Relaxed structures: Pd5BiAs

One point defect at a time was put into Pd5BiAs: Bi-on-As antisite; Bi-on-Pd antisite (11-fold site); As-on-Bi antisite. The perfect cell has 28 atoms. Its lattice was held, and the atoms relaxed.

Pd5BiAs (P4/mmm), relaxed in r2SCAN (our DFT code):
{"group": "P4/mmm", "cell": {"a": 4.062, "c": 7.232}, "sites": [["As", "1b", 0, 0, 0.5], ["Bi", "1c", 0.5, 0.5, 0], ["Pd", "1a", 0, 0, 0], ["Pd", "4i", 0, 0.5, 0.2975]]}

Pd5BiAs (P4/mmm), relaxed in PBEsol (VASP):
{"group": "P4/mmm", "cell": {"a": 4.032, "c": 7.18}, "sites": [["As", "1b", 0, 0, 0.5], ["Bi", "1c", 0.5, 0.5, 0], ["Pd", "1a", 0, 0, 0], ["Pd", "4i", 0, 0.5, 0.2967]]}

Pd5BiAs (P4/mmm), relaxed in LDA (our DFT code):
{"group": "P4/mmm", "cell": {"a": 3.993, "c": 7.118}, "sites": [["As", "1b", 0, 0, 0.5], ["Bi", "1c", 0.5, 0.5, 0], ["Pd", "1a", 0, 0, 0], ["Pd", "4i", 0, 0.5, 0.2964]]}

Pd5BiAs (P4/mmm), relaxed in r2SCAN+SOC (our DFT code):
{"group": "P4/mmm", "cell": {"a": 4.059, "c": 7.246}, "sites": [["As", "1b", 0, 0, 0.5], ["Bi", "1c", 0.5, 0.5, 0], ["Pd", "1a", 0, 0, 0], ["Pd", "4i", 0, 0.5, 0.298]]}

A neutral Bi-on-As antisite in Pd5BiAs (P4/mmm), 28-atom cell, relaxed in r2SCAN (our DFT code):
{"group": "I4/mmm", "cell": {"a": 8.124, "c": 14.464}, "sites": [["As", "2b", 0, 0, 0.5], ["As", "4c", 0, 0.5, 0], ["Bi", "2a", 0, 0, 0], ["Bi", "8f", 0.25, 0.25, 0.25], ["Pd", "4d", 0, 0.5, 0.25], ["Pd", "4e", 0, 0, 0.2487], ["Pd", "16n", 0, 0.247, 0.3989], ["Pd", "16n", 0, 0.2626, 0.1087]]}

A neutral Bi-on-As antisite in Pd5BiAs (P4/mmm), 28-atom cell, relaxed in PBEsol (VASP):
{"group": "I4/mmm", "cell": {"a": 8.064, "c": 14.361}, "sites": [["As", "2b", 0, 0, 0.5], ["As", "4c", 0, 0.5, 0], ["Bi", "2a", 0, 0, 0], ["Bi", "8f", 0.25, 0.25, 0.25], ["Pd", "4d", 0, 0.5, 0.25], ["Pd", "4e", 0, 0, 0.2493], ["Pd", "16n", 0, 0.2473, 0.3985], ["Pd", "16n", 0, 0.2622, 0.1091]]}

A neutral Bi-on-As antisite in Pd5BiAs (P4/mmm), 28-atom cell, relaxed in LDA (our DFT code):
{"group": "I4/mmm", "cell": {"a": 7.985, "c": 14.237}, "sites": [["As", "2b", 0, 0, 0.5], ["As", "4c", 0, 0.5, 0], ["Bi", "2a", 0, 0, 0], ["Bi", "8f", 0.25, 0.25, 0.25], ["Pd", "4d", 0, 0.5, 0.25], ["Pd", "4e", 0, 0, 0.2495], ["Pd", "16n", 0, 0.2473, 0.3984], ["Pd", "16n", 0, 0.262, 0.1093]]}

A neutral Bi-on-As antisite in Pd5BiAs (P4/mmm), 28-atom cell, relaxed in r2SCAN+SOC (our DFT code):
{"group": "I4/mmm", "cell": {"a": 8.117, "c": 14.491}, "sites": [["As", "2b", 0, 0, 0.5], ["As", "4c", 0, 0.5, 0], ["Bi", "2a", 0, 0, 0], ["Bi", "8f", 0.25, 0.25, 0.25], ["Pd", "4d", 0, 0.5, 0.25], ["Pd", "4e", 0, 0, 0.2491], ["Pd", "16n", 0, 0.247, 0.3992], ["Pd", "16n", 0, 0.2625, 0.1086]]}

A neutral Bi-on-Pd antisite (11-fold site) in Pd5BiAs (P4/mmm), 28-atom cell, relaxed in r2SCAN (our DFT code):
28
Lattice="0 8.1241 0 -8.1241 0 0 4.0621 4.0621 7.2321" pbc="T T T"
Pd -4.062 4.131 0.021
Pd -4.062 8.055 0.021
Pd -4.062 2.031 2.096
Bi 0 2.031 2.145
Pd 0 6.093 2.083
Pd -6.099 4.099 2.157
Pd -2.026 4.099 2.157
Pd -4.062 6.093 2.168
Pd -6.099 8.087 2.157
Pd -2.026 8.087 2.157
As -4.062 4.051 3.585
As -4.062 8.136 3.585
As 0 4.287 3.768
As 0 7.899 3.768
Pd -4.062 10.155 5.037
Pd 0 10.155 5.046
Pd -2.062 4.033 5.076
Pd 2.062 4.033 5.076
Pd -4.062 6.093 5.058
Pd -2.062 8.153 5.076
Pd 2.062 8.153 5.076
Pd 0 6.093 5.29
Bi -1.973 6.093 7.123
Bi 1.973 6.093 7.123
Pd -4.062 8.145 7.212
Bi -2.04 10.155 7.22
Bi 2.04 10.155 7.22
Pd -4.062 12.165 7.212

A neutral Bi-on-Pd antisite (11-fold site) in Pd5BiAs (P4/mmm), 28-atom cell, relaxed in PBEsol (VASP):
28
Lattice="0 8.0639 0 -8.0639 0 0 4.032 4.032 7.1805" pbc="T T T"
Pd -4.032 4.098 0.035
Pd -4.032 7.998 0.035
Pd 0 6.048 1.997
Pd -4.032 2.016 2.082
Pd -6.056 4.077 2.138
Pd -2.008 4.077 2.138
Pd -6.056 8.019 2.138
Pd -2.008 8.019 2.138
Bi 0 2.016 2.168
Pd -4.032 6.048 2.154
As -4.032 4.02 3.562
As -4.032 8.076 3.562
As 0 4.297 3.726
As 0 7.799 3.726
Pd -2.038 4.005 5.039
Pd 2.038 4.005 5.039
Pd -4.032 6.048 5.023
Pd -2.038 8.091 5.039
Pd 2.038 8.091 5.039
Pd -4.032 10.08 5.011
Pd 0 10.08 5.009
Pd 0 6.048 5.3
Pd -4.032 4.026 7.15
Bi -1.976 6.048 7.095
Bi 1.976 6.048 7.095
Pd -4.032 8.07 7.15
Bi -2.013 10.08 7.15
Bi 2.013 10.08 7.15

A neutral Bi-on-Pd antisite (11-fold site) in Pd5BiAs (P4/mmm), 28-atom cell, relaxed in LDA (our DFT code):
28
Lattice="0 7.9854 0 -7.9854 0 0 3.9927 3.9927 7.1183" pbc="T T T"
Pd -3.993 4.056 0.051
Pd -3.993 7.923 0.051
Pd 0 5.989 1.923
Pd -3.993 1.996 2.061
Pd -6 4.04 2.117
Pd -1.986 4.04 2.117
Pd -3.993 5.989 2.136
Pd -6 7.938 2.117
Pd -1.986 7.938 2.117
Bi 0 1.996 2.195
As -3.993 3.98 3.531
As -3.993 7.998 3.531
As 0 4.299 3.686
As 0 7.679 3.686
Pd -2.012 3.964 4.991
Pd 2.012 3.964 4.991
Pd -3.993 5.989 4.975
Pd -2.012 8.014 4.991
Pd 2.012 8.014 4.991
Pd -3.993 9.982 4.972
Pd 0 9.982 4.976
Pd 0 5.989 5.3
Bi -1.975 5.989 7.046
Bi 1.975 5.989 7.046
Pd -3.993 3.997 7.073
Pd -3.993 7.981 7.073
Bi -1.985 9.982 7.075
Bi 1.985 9.982 7.075

A neutral Bi-on-Pd antisite (11-fold site) in Pd5BiAs (P4/mmm), 28-atom cell, relaxed in r2SCAN+SOC (our DFT code):
28
Lattice="0 8.1172 0 -8.1172 0 0 4.0586 4.0586 7.2457" pbc="T T T"
Pd -4.059 4.127 0.028
Pd -4.059 8.049 0.028
Pd -4.059 2.029 2.108
Bi 0 2.029 2.135
Pd 0 6.088 2.084
Pd -6.093 4.103 2.168
Pd -2.024 4.103 2.168
Pd -4.059 6.088 2.178
Pd -6.093 8.073 2.168
Pd -2.024 8.073 2.168
As -4.059 4.048 3.594
As -4.059 8.128 3.594
As 0 4.286 3.772
As 0 7.89 3.772
Pd -4.059 10.147 5.042
Pd -2.058 4.029 5.084
Pd 2.058 4.029 5.084
Pd -4.059 6.088 5.068
Pd -2.058 8.147 5.084
Pd 2.058 8.147 5.084
Pd 0 10.147 5.051
Pd 0 6.088 5.3
Bi -1.969 6.088 7.134
Bi 1.969 6.088 7.134
Pd -4.059 8.146 7.219
Bi -2.035 10.147 7.233
Bi 2.035 10.147 7.233
Pd -4.059 12.147 7.219

A neutral As-on-Bi antisite in Pd5BiAs (P4/mmm), 28-atom cell, relaxed in r2SCAN (our DFT code):
{"group": "I4/mmm", "cell": {"a": 8.124, "c": 14.464}, "sites": [["As", "2b", 0, 0, 0.5], ["As", "8f", 0.25, 0.25, 0.25], ["Bi", "2a", 0, 0, 0], ["Bi", "4c", 0, 0.5, 0], ["Pd", "8h", 0.2298, 0.2298, 0.5], ["Pd", "16n", 0, 0.2462, 0.3499], ["Pd", "16n", 0, 0.2508, 0.1461]]}

A neutral As-on-Bi antisite in Pd5BiAs (P4/mmm), 28-atom cell, relaxed in PBEsol (VASP):
{"group": "I4/mmm", "cell": {"a": 8.064, "c": 14.361}, "sites": [["As", "2b", 0, 0, 0.5], ["As", "8f", 0.25, 0.25, 0.25], ["Bi", "2a", 0, 0, 0], ["Bi", "4c", 0, 0.5, 0], ["Pd", "8h", 0.2319, 0.2319, 0.5], ["Pd", "16n", 0, 0.2457, 0.3509], ["Pd", "16n", 0, 0.2509, 0.1461]]}

A neutral As-on-Bi antisite in Pd5BiAs (P4/mmm), 28-atom cell, relaxed in LDA (our DFT code):
{"group": "I4/mmm", "cell": {"a": 7.985, "c": 14.237}, "sites": [["As", "2a", 0, 0, 0], ["As", "8f", 0.25, 0.25, 0.25], ["Bi", "2b", 0, 0, 0.5], ["Bi", "4c", 0, 0.5, 0], ["Pd", "8h", 0.2324, 0.2324, 0], ["Pd", "16n", 0, 0.2458, 0.1488], ["Pd", "16n", 0, 0.2509, 0.3541]]}

A neutral As-on-Bi antisite in Pd5BiAs (P4/mmm), 28-atom cell, relaxed in r2SCAN+SOC (our DFT code):
{"group": "I4/mmm", "cell": {"a": 8.117, "c": 14.491}, "sites": [["As", "2b", 0, 0, 0.5], ["As", "8f", 0.25, 0.25, 0.25], ["Bi", "2a", 0, 0, 0], ["Bi", "4c", 0, 0.5, 0], ["Pd", "8h", 0.2292, 0.2292, 0.5], ["Pd", "16n", 0, 0.2462, 0.3497], ["Pd", "16n", 0, 0.2509, 0.1464]]}
